Relaxed point defects in Sr7SnN6 (Pbcn)

Each is one defect in a periodic cell, named by the atoms that it adds and removes. Nearby atoms may have rearranged, and its site needn't be the most stable one. Unless it was free, the lattice is the bulk crystal's, which may come from another functional.

One interstitial N atom (N49Sn8Sr56, charge +1, atomic moments summing to 1.3 μB), loosely relaxed in r2SCAN:
113
Lattice="0 -13.2858 0 11.7575 -6.6429 0 0 0 14.0957" pbc="T T T"
N 7.828 -17.242 0.082
N 9.797 -13.906 0.084
N 7.782 -10.598 0.089
N 9.811 -7.265 0.111
Sr 5.441 -11.512 0.308
Sr 0.386 -8.246 0.317
Sr 5.451 -4.83 0.316
Sr 0.305 -1.738 0.34
N 1.44 -12.749 0.953
Sr 3.428 -7.265 1.642
Sr 2.424 -4.024 1.645
Sr 2.507 -10.501 1.738
N 11.079 -17.212 1.849
Sr 8.99 -15.568 1.809
Sr 3.548 -14.078 1.752
Sr 8.604 -12.261 1.801
Sr 8.967 -8.934 1.825
Sr 8.576 -5.632 1.826
N 11.123 -10.663 1.878
N 6.501 -14.056 1.961
N 6.54 -7.436 1.992
N 4.342 -11.578 2.888
N 1.577 -8.239 2.914
N 4.32 -4.945 2.888
N 1.65 -1.754 2.927
Sr 0.101 -12.875 3.282
Sn 11.746 -16.151 3.515
Sr 11.73 -12.87 3.508
Sn 5.895 -12.837 3.549
Sn 5.866 -6.209 3.549
Sn -0.001 -2.894 3.531
Sr 5.903 -16.218 3.583
Sr 5.9 -9.552 3.584
N 10.201 -8.259 4.146
N 10.179 -14.931 4.207
N 7.482 -11.624 4.198
N 7.457 -4.982 4.195
N 0.696 -10.831 4.966
N 5.173 -14.087 5.06
N 5.18 -7.424 5.096
N 0.603 -4.151 5.079
Sr 3.106 -12.25 5.236
Sr 2.738 -8.92 5.267
Sr 3.096 -5.615 5.254
Sr 2.753 -2.297 5.273
Sr 9.328 -17.307 5.442
Sr 8.338 -7.316 5.433
Sr 8.315 -13.97 5.459
Sr 9.334 -10.656 5.466
Sr 11.353 -8.153 6.713
Sr 11.328 -14.793 6.76
Sr 6.282 -11.495 6.761
Sr 6.267 -4.876 6.753
N 1.947 -13.901 6.994
N 3.912 -10.586 6.97
N 1.939 -7.268 6.997
N 3.914 -3.952 6.977
N 7.788 -16.008 7.139
N 7.791 -9.353 7.137
N 9.816 -12.685 7.17
N 9.822 -6.035 7.18
Sr 0.421 -11.739 7.304
Sr 5.441 -15.074 7.358
Sr 5.442 -8.424 7.364
Sr 0.404 -5.089 7.374
Sr 3.426 -12.594 8.679
Sr 2.412 -9.281 8.674
Sr 3.425 -5.955 8.684
Sr 2.426 -2.641 8.681
Sr 8.598 -7.691 8.846
Sr 8.996 -17.65 8.855
Sr 8.604 -14.338 8.855
Sr 9.009 -11.011 8.859
N 11.057 -15.835 9.015
N 6.548 -12.509 9.024
N 11.09 -9.235 8.959
N 6.505 -5.901 9.011
N 4.309 -14.987 9.932
N 1.543 -11.65 9.935
N 4.273 -8.364 9.971
N 1.564 -5.008 9.962
Sr 5.887 -10.374 10.539
Sr 11.717 -7.056 10.457
Sn 11.727 -17.049 10.575
Sn 5.859 -13.715 10.578
Sr 11.739 -13.692 10.551
Sn 11.754 -10.384 10.574
Sn 5.844 -7.097 10.587
Sr 5.87 -3.741 10.551
N 10.155 -18.287 11.242
N 7.424 -14.948 11.248
N 7.43 -8.328 11.227
N 10.186 -11.615 11.255
N 5.107 -12.463 12.087
N 0.684 -9.172 12.105
N 5.204 -5.856 12.144
N 0.713 -2.44 12.057
Sr 3.123 -14.367 12.2
Sr 2.808 -10.858 12.168
Sr 3.104 -7.62 12.311
Sr 2.743 -4.359 12.3
Sr 9.299 -15.907 12.465
Sr 8.311 -12.601 12.467
Sr 9.281 -9.283 12.481
Sr 8.257 -5.973 12.458
Sr 11.185 -18.393 13.774
Sr 6.289 -15.081 13.788
Sr 11.327 -11.832 13.786
Sr 6.254 -8.444 13.808
N 2.057 -12.607 13.921
N 3.885 -9.342 14.014
N 1.947 -6.017 14.019
N 3.904 -2.664 14.004

One interstitial N atom (N49Sn8Sr56, charge +3), loosely relaxed in r2SCAN:
113
Lattice="0 -13.2858 0 11.7575 -6.6429 0 0 0 14.0957" pbc="T T T"
N 3.737 -2.301 0.01
N 7.76 -17.222 0.12
N 7.841 -10.506 0.141
N 3.767 -10.223 0.09
N 9.932 -7.177 0.137
N 2.053 -6.029 0.077
N 9.912 -13.835 0.186
Sr 0.432 -8.254 0.279
Sr 5.479 -5.044 0.307
Sr 5.772 -11.867 0.443
Sr 0.375 -1.7 0.375
Sr 2.485 -3.944 1.597
N 6.329 -7.415 1.736
Sr 3.402 -7.27 1.72
Sr 8.936 -15.447 1.796
Sr 3.488 -13.896 1.829
Sr 8.816 -12.108 1.825
N 11.179 -10.556 1.768
Sr 8.944 -8.795 1.765
Sr 8.694 -5.492 1.792
N 6.555 -14.021 1.911
N 11.093 -17.378 1.961
Sr 2.303 -10.646 2.175
N 1.552 -8.285 2.93
N 4.316 -4.969 2.88
N 1.486 -1.464 2.923
N 4.395 -11.558 3.042
Sr 0.037 -6.214 3.347
Sr 5.926 -16.246 3.458
Sr 5.983 -9.605 3.52
Sn 11.725 -9.492 3.484
Sn 5.896 -6.253 3.458
Sr 11.595 -19.531 3.612
Sn 11.672 -16.136 3.553
Sn 5.95 -12.881 3.574
N 7.481 -5.06 4.142
N 10.155 -14.894 4.189
N 7.535 -11.686 4.239
N 10.102 -8.373 4.209
N 5.112 -14.208 4.95
N 0.704 -4.177 4.926
N 0.77 -10.789 4.97
N 5.244 -7.502 5.002
Sr 3.112 -5.601 5.205
Sr 2.734 -2.275 5.237
Sr 3.13 -12.276 5.32
Sr 2.795 -8.919 5.283
Sr 9.252 -17.287 5.448
Sr 8.354 -13.946 5.469
Sr 9.345 -10.65 5.48
Sr 8.292 -7.354 5.474
Sr 11.391 -14.777 6.681
Sr 6.237 -4.893 6.69
Sr 6.281 -11.474 6.756
Sr 11.35 -8.143 6.753
N 1.981 -13.908 7.042
N 2.016 -7.256 7.018
N 3.867 -3.952 6.994
N 7.739 -16.055 7.114
N 3.894 -10.582 7.065
N 9.826 -6.044 7.138
N 9.908 -12.702 7.208
N 7.786 -9.381 7.205
Sr 5.423 -15.056 7.283
Sr 0.42 -11.685 7.319
Sr 5.455 -8.403 7.326
Sr 0.476 -5.045 7.285
Sr 2.422 -9.236 8.649
Sr 3.468 -5.882 8.619
Sr 3.454 -12.583 8.712
Sr 2.421 -2.587 8.675
Sr 9.064 -17.585 8.799
N 11.244 -16.104 8.767
Sr 8.528 -14.311 8.768
N 6.32 -12.816 8.824
Sr 9.147 -10.948 8.831
N 6.262 -6.204 8.841
N 11.324 -9.425 8.862
Sr 8.505 -7.625 8.865
N 1.623 -11.745 10.193
N 1.675 -5.171 10.231
N 4.192 -15.147 10.311
Sr 11.596 -13.767 10.33
N 4.168 -8.608 10.435
Sr 5.949 -3.877 10.422
Sn 11.695 -17.14 10.525
Sr 5.999 -10.567 10.483
Sr 11.72 -7.141 10.501
Sn 5.918 -13.928 10.553
Sn 5.8 -7.258 10.613
Sn 0.041 -3.876 10.583
N 7.554 -15.123 11.083
N 10.104 -18.32 11.201
N 10.149 -11.67 11.185
N 7.452 -8.379 11.266
Sr 2.684 -10.175 11.909
N 0.433 -9.052 11.977
Sr 2.907 -6.76 11.987
N 5.291 -5.808 12.044
N 5.61 -12.596 12.126
Sr 2.865 -3.557 12.145
N 0.51 -2.518 12.114
Sr 3.288 -13.648 12.339
Sr 9.303 -15.988 12.493
Sr 8.387 -12.689 12.505
Sr 9.355 -9.326 12.511
Sr 8.287 -6.04 12.523
Sr 11.491 -11.786 13.7
Sr 6.116 -8.714 13.7
Sr 11.352 -18.362 13.759
Sr 6.197 -15.174 13.759
N 2.092 -11.843 14.015
N 3.371 -11.503 14.076

One interstitial N atom (N49Sn8Sr56, charge -1), loosely relaxed in r2SCAN:
113
Lattice="0 -13.2858 0 11.7575 -6.6429 0 0 0 14.0957" pbc="T T T"
N 9.863 -7.263 0.028
N 7.825 -17.226 0.085
N 9.833 -13.948 0.085
Sr 5.384 -11.595 0.313
Sr 0.446 -8.206 0.306
Sr 5.463 -4.916 0.307
Sr 0.475 -1.529 0.284
N 7.215 -10.312 1.262
Sr 2.433 -10.655 1.642
Sr 3.445 -7.315 1.614
Sr 2.428 -3.991 1.624
Sr 3.433 -13.992 1.664
N 6.303 -7.051 1.735
Sr 9.028 -15.599 1.804
Sr 9.209 -8.969 1.77
Sr 8.572 -5.635 1.782
Sr 8.537 -12.29 1.885
N 11.112 -17.385 1.974
N 6.504 -14.082 1.974
N 11.16 -10.765 1.997
N 4.264 -11.657 2.913
N 1.582 -8.281 2.9
N 1.547 -1.621 2.911
N 4.224 -4.843 3.02
Sr 6.049 -9.696 3.231
Sr 11.728 -19.52 3.543
Sr 5.878 -16.184 3.525
Sn 0.007 -9.518 3.539
Sr 0.011 -6.247 3.545
Sn 5.831 -6.125 3.522
Sn 5.843 -12.89 3.574
Sn 0.009 -2.883 3.568
N 10.186 -14.92 4.179
N 10.146 -8.304 4.167
N 7.472 -4.955 4.156
N 7.432 -11.762 4.349
N 5.112 -14.154 5.067
N 0.663 -10.747 5.094
N 5.277 -7.373 5.094
N 0.625 -4.086 5.147
Sr 2.821 -8.943 5.226
Sr 3.106 -12.26 5.273
Sr 3.122 -5.596 5.297
Sr 2.764 -2.301 5.262
Sr 9.316 -17.302 5.44
Sr 8.279 -7.339 5.442
Sr 8.332 -13.987 5.483
Sr 9.311 -10.682 5.467
Sr 11.372 -14.847 6.743
Sr 6.276 -11.477 6.747
Sr 6.278 -4.872 6.732
Sr 11.325 -8.206 6.753
N 1.916 -13.917 6.985
N 3.907 -10.598 7.004
N 1.96 -7.289 6.966
N 3.928 -3.951 7.023
N 9.812 -6.04 7.139
N 7.799 -16.016 7.154
N 9.849 -12.702 7.18
N 7.815 -9.359 7.166
Sr 5.458 -8.424 7.346
Sr 5.449 -15.08 7.371
Sr 0.417 -11.769 7.361
Sr 0.428 -5.133 7.386
Sr 3.431 -12.607 8.693
Sr 2.441 -9.287 8.675
Sr 3.445 -5.969 8.7
Sr 2.432 -2.639 8.681
Sr 8.989 -17.667 8.844
Sr 8.636 -14.355 8.858
Sr 8.997 -11.032 8.863
Sr 8.627 -7.698 8.857
N 11.064 -15.826 9.021
N 6.579 -12.526 9
N 11.047 -9.181 9.046
N 6.543 -5.89 8.995
N 4.312 -14.976 9.913
N 1.548 -11.653 9.919
N 4.309 -8.335 9.931
N 1.558 -5.013 9.926
Sr 5.881 -3.724 10.529
Sn 11.741 -17.052 10.568
Sn 5.88 -13.724 10.563
Sr 11.75 -13.695 10.593
Sr 5.884 -10.374 10.559
Sn 5.874 -7.082 10.578
Sr 11.751 -7.047 10.571
Sn 0.001 -3.764 10.581
N 10.164 -18.289 11.222
N 7.443 -14.96 11.248
N 10.184 -11.635 11.249
N 7.451 -8.305 11.241
N 5.123 -12.457 12.03
N 0.665 -9.177 12.108
N 5.147 -5.793 12.052
N 0.697 -2.508 12.094
Sr 3.125 -14.309 12.285
Sr 2.746 -10.996 12.292
Sr 3.13 -7.675 12.304
Sr 2.757 -4.357 12.309
Sr 9.352 -9.252 12.425
Sr 9.316 -15.934 12.483
Sr 8.333 -12.629 12.491
Sr 8.303 -5.969 12.491
Sr 11.333 -18.398 13.797
Sr 6.283 -15.135 13.811
Sr 11.306 -11.786 13.827
Sr 6.299 -8.526 13.866
N 1.951 -12.663 14.025
N 3.877 -9.354 14.025
N 1.93 -6.024 14.015
N 3.893 -2.674 14.016
N 7.89 -10.696 14.094

One interstitial N atom (N49Sn8Sr56, charge -3), relaxed in r2SCAN:
113
Lattice="0 -13.2858 0 11.7575 -6.6429 0 0 0 14.0957" pbc="T T T"
N 7.904 -17.299 0.093
N 9.839 -13.92 0.155
Sr 0.498 -8.161 0.213
Sr 6.32 -14.958 0.333
Sr 0.387 -1.607 0.311
Sr 5.525 -4.814 0.397
N 5.496 -12.78 1.343
Sr 3.279 -13.885 1.51
Sr 3.491 -7.335 1.579
Sr 8.278 -12.383 1.743
Sr 2.731 -10.688 1.658
Sr 9.058 -9.056 1.669
Sr 2.455 -3.983 1.688
N 11.216 -10.562 1.809
N 6.502 -7.323 1.821
Sr 8.631 -5.699 1.845
Sr 9.156 -15.698 1.935
N 11.026 -17.661 2.232
N 1.64 -8.437 2.746
N 7.172 -14.627 2.826
N 4.323 -4.999 2.891
N 1.526 -1.578 2.97
Sr 0.025 -6.301 3.26
Sn 5.726 -12.872 3.432
Sr 6.002 -9.617 3.367
Sn 11.755 -9.545 3.534
Sn 5.887 -6.258 3.508
N 4.139 -11.103 3.635
Sn 0.11 -9.625 3.556
Sr 11.755 -19.58 3.789
Sr 5.884 -16.293 3.967
N 7.44 -11.646 4.102
N 10.393 -14.92 4.168
N 10.143 -8.415 4.267
N 7.487 -5.142 4.26
N 0.772 -4.3 4.876
N 5.22 -7.559 4.988
Sr 8.264 -14.045 5.084
Sr 2.915 -9.116 5.089
N 5.046 -13.957 5.153
Sr 3.135 -5.665 5.186
N 0.655 -10.682 5.28
Sr 2.735 -2.258 5.255
Sr 9.348 -17.335 5.402
Sr 9.276 -10.736 5.414
Sr 3.078 -12.261 5.5
Sr 8.259 -7.413 5.451
Sr 11.428 -14.854 6.596
Sr 6.199 -11.565 6.569
Sr 6.324 -4.859 6.815
Sr 11.23 -8.2 6.898
N 3.966 -3.941 6.862
N 7.774 -16.024 6.981
N 2.013 -7.26 6.953
N 1.811 -14.008 7.071
N 9.756 -6.051 7.143
N 9.932 -12.628 7.167
N 7.724 -9.39 7.212
Sr 0.511 -5.158 7.221
N 3.956 -10.609 7.317
Sr 5.359 -8.447 7.284
Sr 5.485 -14.999 7.382
Sr 0.343 -11.759 7.482
Sr 8.672 -14.328 8.634
Sr 3.466 -5.887 8.637
Sr 2.36 -9.204 8.656
Sr 2.519 -2.654 8.676
Sr 8.942 -17.636 8.846
N 6.604 -12.692 8.773
Sr 8.982 -11.044 8.833
N 11.036 -15.87 8.889
Sr 3.374 -12.594 8.872
Sr 8.571 -7.692 8.895
N 6.595 -5.653 9.18
N 10.838 -9.022 9.251
N 4.237 -8.128 9.837
N 1.571 -4.917 9.824
N 4.381 -15.052 9.951
N 1.412 -11.652 9.96
Sr 5.762 -10.289 10.048
Sr 11.744 -13.64 10.354
Sn 11.66 -16.97 10.549
Sn 5.906 -13.666 10.476
Sn 5.837 -6.996 10.583
Sn 0.011 -3.717 10.555
Sr 11.689 -6.989 10.797
Sr 5.924 -3.626 10.859
N 7.345 -8.329 11.142
N 10.253 -11.677 11.179
N 10.097 -18.157 11.276
N 7.439 -14.804 11.329
N 4.804 -12.198 11.474
N 0.704 -8.994 11.946
N 0.759 -2.57 12.129
Sr 2.626 -10.955 12.201
Sr 3.103 -7.632 12.241
Sr 3.179 -14.312 12.276
Sr 9.275 -9.27 12.304
N 5.227 -5.9 12.26
Sr 8.455 -12.645 12.448
Sr 2.74 -4.331 12.369
Sr 8.3 -5.932 12.493
Sr 9.247 -15.883 12.556
Sr 5.545 -11.257 13.706
Sr 6.279 -8.304 13.686
Sr 11.285 -11.736 13.777
Sr 11.276 -18.423 13.937
N 1.839 -12.685 13.857
N 3.906 -9.251 13.947
N 7.962 -10.55 13.994
N 9.824 -7.308 14.074
N 1.905 -6.001 14.062
N 3.946 -2.675 14.068

One interstitial N atom (N49Sn8Sr56, charge +2, atomic moments summing to 0.6 μB), relaxed in r2SCAN:
113
Lattice="0 -13.2858 0 11.7575 -6.6429 0 0 0 14.0957" pbc="T T T"
N 7.861 -17.266 0.082
N 9.817 -13.925 0.082
N 7.779 -10.603 0.087
N 9.796 -7.29 0.093
Sr 5.458 -11.521 0.307
Sr 0.416 -8.261 0.31
Sr 5.463 -4.825 0.32
Sr 0.269 -1.776 0.328
N 1.383 -12.732 1.039
Sr 3.437 -7.254 1.641
Sr 2.425 -4.005 1.629
N 11.184 -17.249 1.837
Sr 9.013 -15.596 1.794
Sr 3.63 -14.113 1.792
Sr 8.61 -12.282 1.79
Sr 2.536 -10.469 1.791
Sr 8.949 -8.961 1.819
Sr 8.558 -5.684 1.828
N 11.114 -10.652 1.859
N 6.521 -14.079 1.97
N 6.514 -7.43 1.977
N 4.365 -11.592 2.876
N 1.603 -8.232 2.936
N 4.329 -4.921 2.883
N 1.622 -1.686 2.863
Sr 0.065 -12.86 3.342
Sr 11.729 -12.87 3.474
Sn 0.011 -9.5 3.527
Sn 11.744 -9.518 3.506
Sn 5.864 -6.204 3.549
Sr 5.936 -16.226 3.617
Sn 5.92 -12.837 3.553
Sr 5.901 -9.552 3.593
N 10.194 -8.256 4.143
N 10.178 -14.945 4.176
N 7.502 -11.623 4.191
N 7.474 -5.002 4.191
N 5.161 -14.089 5.041
N 0.699 -10.812 4.989
N 0.649 -4.137 5.025
N 5.179 -7.418 5.095
Sr 3.099 -5.596 5.248
Sr 3.122 -12.233 5.253
Sr 2.763 -8.901 5.29
Sr 2.756 -2.29 5.263
Sr 8.335 -7.311 5.442
Sr 9.324 -17.303 5.451
Sr 8.336 -13.963 5.451
Sr 9.327 -10.643 5.469
Sr 11.349 -8.148 6.717
Sr 11.333 -14.793 6.755
Sr 6.287 -11.494 6.762
Sr 6.264 -4.871 6.751
N 1.947 -13.9 6.981
N 3.921 -10.577 6.992
N 1.931 -7.257 7.001
N 3.91 -3.934 6.971
N 7.784 -15.999 7.135
N 7.78 -9.354 7.138
N 9.827 -12.681 7.167
N 9.83 -6.034 7.179
Sr 0.426 -11.736 7.319
Sr 5.437 -15.058 7.353
Sr 5.439 -8.408 7.372
Sr 0.415 -5.071 7.356
Sr 3.421 -12.595 8.678
Sr 2.402 -9.277 8.68
Sr 3.417 -5.959 8.675
Sr 2.421 -2.639 8.672
Sr 8.998 -17.651 8.849
Sr 8.586 -7.686 8.842
Sr 8.595 -14.33 8.851
Sr 9.017 -11.008 8.859
N 11.091 -9.255 8.946
N 11.07 -15.86 8.999
N 6.535 -12.518 9.024
N 6.482 -5.91 9.005
N 4.299 -14.991 9.948
N 1.546 -11.678 9.969
N 4.251 -8.373 9.998
N 1.574 -5.004 9.968
Sr 11.691 -7.061 10.431
Sr 5.891 -10.371 10.526
Sr 0.001 -7.049 10.521
Sr 5.873 -3.733 10.545
Sn 11.724 -17.064 10.574
Sn 5.847 -13.711 10.586
Sn 5.831 -7.106 10.586
Sn 0.001 -3.743 10.572
N 10.137 -18.284 11.241
N 7.421 -8.33 11.221
N 7.417 -14.93 11.259
N 10.194 -11.621 11.255
N 0.718 -2.415 12.039
N 5.05 -12.446 12.075
N 0.685 -9.181 12.097
N 5.209 -5.854 12.148
Sr 3.117 -14.366 12.182
Sr 2.802 -10.854 12.177
Sr 3.095 -7.611 12.322
Sr 2.75 -4.342 12.304
Sr 9.299 -15.899 12.449
Sr 8.224 -5.976 12.439
Sr 8.32 -12.597 12.469
Sr 9.26 -9.297 12.466
Sr 11.074 -18.407 13.753
Sr 6.317 -15.081 13.78
Sr 11.329 -11.849 13.774
Sr 6.239 -8.45 13.798
N 3.866 -9.367 14.025
N 1.957 -5.997 14.033
N 3.917 -2.627 14.012
N 1.987 -12.656 14.071

One interstitial N atom (N49Sn8Sr56, charge -2, atomic moments summing to 0.7 μB), relaxed in r2SCAN:
113
Lattice="0 -13.2858 0 11.7575 -6.6429 0 0 0 14.0957" pbc="T T T"
Sr 6.375 -15.116 0.027
N 9.819 -7.299 0.043
N 7.926 -17.333 0.073
N 9.816 -13.934 0.1
Sr 0.457 -8.164 0.245
Sr 0.396 -1.572 0.308
Sr 5.514 -4.87 0.37
N 5.892 -13.165 1.367
Sr 3.38 -13.837 1.587
Sr 2.436 -10.611 1.612
Sr 3.453 -7.311 1.593
Sr 2.47 -3.958 1.646
Sr 9.032 -9.052 1.733
Sr 8.38 -12.406 1.765
Sr 8.621 -5.727 1.825
Sr 9.176 -15.719 1.882
N 11.178 -10.623 1.869
N 6.489 -7.361 1.862
N 11.205 -17.512 2.075
N 7.236 -14.592 2.828
N 1.613 -8.3 2.853
N 4.308 -4.983 2.897
N 1.559 -1.589 2.918
N 4.13 -11.429 3.152
Sr 11.75 -12.887 3.375
Sr 5.85 -9.611 3.397
Sn 5.793 -12.868 3.465
Sn 5.865 -6.256 3.521
Sn 0.006 -2.872 3.526
Sr 0.016 -12.889 3.642
Sn 0.093 -9.556 3.58
Sr 5.872 -16.295 3.887
N 7.4 -11.582 4.128
N 10.328 -14.933 4.205
N 10.164 -8.331 4.211
N 7.467 -5.111 4.25
N 5.172 -7.535 5.014
N 0.703 -4.186 4.991
N 5.086 -13.964 5.155
Sr 8.265 -14.029 5.167
N 0.679 -10.711 5.211
Sr 2.814 -8.955 5.208
Sr 3.098 -5.601 5.208
Sr 3.104 -12.209 5.337
Sr 2.738 -2.228 5.255
Sr 9.333 -17.325 5.422
Sr 9.28 -10.686 5.409
Sr 8.281 -7.382 5.435
Sr 6.255 -11.556 6.64
Sr 11.352 -14.817 6.671
Sr 11.285 -8.188 6.802
Sr 6.303 -4.869 6.811
N 3.951 -3.921 6.898
N 7.77 -16.018 7.02
N 1.87 -13.935 7.028
N 1.957 -7.244 6.952
N 9.844 -12.644 7.135
N 3.949 -10.567 7.118
N 9.776 -6.04 7.144
N 7.782 -9.371 7.188
Sr 5.423 -8.452 7.31
Sr 0.429 -5.12 7.292
Sr 5.459 -15.022 7.387
Sr 0.376 -11.761 7.422
Sr 3.438 -5.918 8.646
Sr 8.615 -14.323 8.708
Sr 2.388 -9.226 8.657
Sr 2.455 -2.634 8.679
Sr 3.413 -12.58 8.751
Sr 8.995 -11.02 8.836
Sr 8.957 -17.644 8.853
N 6.569 -12.619 8.874
Sr 8.614 -7.688 8.877
N 11.005 -15.824 8.958
N 10.977 -9.105 9.11
N 6.591 -5.711 9.134
N 4.328 -14.997 9.938
N 1.496 -11.607 9.902
N 4.268 -8.199 9.851
N 1.555 -4.965 9.874
Sr 5.828 -10.314 10.262
Sn 11.696 -16.999 10.54
Sn 5.872 -13.672 10.534
Sr 11.72 -13.662 10.477
Sn 11.753 -10.377 10.572
Sn 5.851 -7.022 10.575
Sr 0 -0.378 10.65
Sr 5.884 -3.665 10.764
N 10.158 -18.249 11.226
N 10.196 -11.643 11.214
N 7.392 -8.319 11.161
N 7.405 -14.863 11.335
N 4.947 -12.238 11.738
N 0.651 -9.07 12.021
N 0.73 -2.535 12.114
Sr 2.674 -10.958 12.214
Sr 3.086 -7.625 12.246
N 5.209 -5.891 12.21
Sr 3.168 -14.305 12.304
Sr 2.733 -4.338 12.334
Sr 9.272 -9.273 12.399
Sr 9.299 -15.895 12.494
Sr 8.336 -12.599 12.473
Sr 8.317 -5.954 12.465
Sr 6.258 -8.359 13.706
Sr 11.3 -18.417 13.842
Sr 11.289 -11.751 13.794
N 1.904 -12.658 13.918
N 3.844 -9.241 13.968
N 1.901 -5.999 14.028
N 3.963 -2.717 14.017
Sr 5.426 -11.346 14.06
N 7.843 -10.524 14.069

One interstitial Sr atom (N48Sn8Sr57, charge +2), relaxed in r2SCAN:
113
Lattice="0 -13.2858 0 11.7575 -6.6429 0 0 0 14.0957" pbc="T T T"
N 7.834 -17.257 0.03
N 1.791 -12.741 0.026
N 7.845 -10.57 0.045
Sr 0.551 -1.817 0.015
N 9.788 -13.926 0.062
N 10.065 -7.212 0.176
Sr 5.518 -11.519 0.31
Sr 0.387 -8.235 0.332
Sr 5.457 -4.851 0.264
Sr 3.506 -13.995 1.584
Sr 2.506 -10.557 1.62
Sr 3.424 -7.283 1.597
Sr 2.432 -4.017 1.604
N 11.195 -17.248 1.839
Sr 8.997 -15.582 1.769
Sr 8.626 -12.263 1.791
Sr 9.054 -8.944 1.753
Sr 8.567 -5.6 1.804
N 6.464 -14.02 1.904
N 11.134 -10.743 1.939
N 6.549 -7.386 1.919
Sr 0.102 -13.033 2.006
N 4.328 -11.541 2.889
N 1.601 -8.259 2.903
N 4.279 -4.963 2.859
N 1.623 -1.662 2.856
Sr 5.834 -16.171 3.494
Sn 11.752 -16.128 3.515
Sn 5.881 -12.818 3.51
Sr 5.913 -9.529 3.511
Sr 0.007 -6.209 3.525
Sn 5.872 -6.173 3.49
Sn 0.001 -2.849 3.498
N 10.151 -14.872 4.081
N 7.47 -11.601 4.139
N 10.171 -8.229 4.085
N 7.423 -4.89 4.11
Sr 11.624 -19.588 5.01
N 5.205 -14.02 5.088
N 5.289 -7.362 5.101
N 0.584 -4.031 5.124
Sr 3.202 -12.231 5.212
Sr 2.756 -8.924 5.237
Sr 3.134 -5.606 5.224
Sr 2.7 -2.277 5.243
N 0.535 -10.512 5.255
Sr 9.229 -17.166 5.384
Sr 8.331 -13.916 5.407
Sr 9.328 -10.651 5.387
Sr 8.259 -7.35 5.392
Sr 11.376 -14.882 6.689
Sr 6.32 -11.491 6.738
Sr 6.247 -4.878 6.695
N 1.695 -13.812 6.809
Sr 11.241 -8.463 6.931
N 1.969 -7.264 6.932
N 3.948 -10.598 6.967
N 9.954 -6.074 6.96
N 3.922 -3.915 6.952
N 7.831 -16.008 7.138
N 9.792 -12.664 7.116
N 7.861 -9.338 7.105
Sr 5.502 -15.094 7.328
Sr 5.483 -8.439 7.345
Sr 0.429 -5.22 7.323
Sr 0.445 -11.61 7.578
Sr 3.449 -12.603 8.622
Sr 3.45 -5.967 8.637
Sr 2.471 -9.252 8.656
Sr 2.47 -2.677 8.697
Sr 9.006 -17.706 8.768
Sr 8.661 -14.345 8.824
Sr 8.961 -11.04 8.857
Sr 8.621 -7.7 8.866
N 11.137 -15.856 8.982
N 6.562 -12.452 9.033
N 6.594 -5.871 8.973
N 10.875 -9.141 9.179
N 1.537 -5.027 9.823
N 4.332 -14.949 9.855
N 4.309 -8.294 9.896
N 1.61 -11.659 9.96
Sn 5.888 -13.708 10.546
Sn 5.881 -7.065 10.547
Sn 0.006 -3.786 10.544
Sr 5.912 -3.72 10.518
Sr 0.003 -0.433 10.54
Sr 11.756 -13.695 10.58
Sn 0.008 -10.405 10.561
Sr 5.827 -10.362 10.587
N 10.161 -18.308 11.137
N 7.451 -14.95 11.192
N 7.431 -8.32 11.226
N 10.224 -11.647 11.285
N 0.929 -2.48 11.866
N 5.179 -12.53 12.135
N 5.206 -5.828 12.077
Sr 3.163 -14.354 12.21
N 0.633 -9.248 12.163
Sr 2.805 -4.42 12.235
Sr 2.759 -11.08 12.336
Sr 3.11 -7.725 12.279
Sr 9.293 -15.899 12.438
Sr 9.287 -9.314 12.406
Sr 8.309 -12.614 12.455
Sr 8.328 -5.982 12.467
Sr 11.311 -18.259 13.549
Sr 6.285 -15.089 13.75
Sr 11.309 -11.867 13.796
Sr 6.259 -8.45 13.77
N 3.935 -9.378 13.972
N 1.94 -6.044 13.966
N 3.908 -2.713 13.974
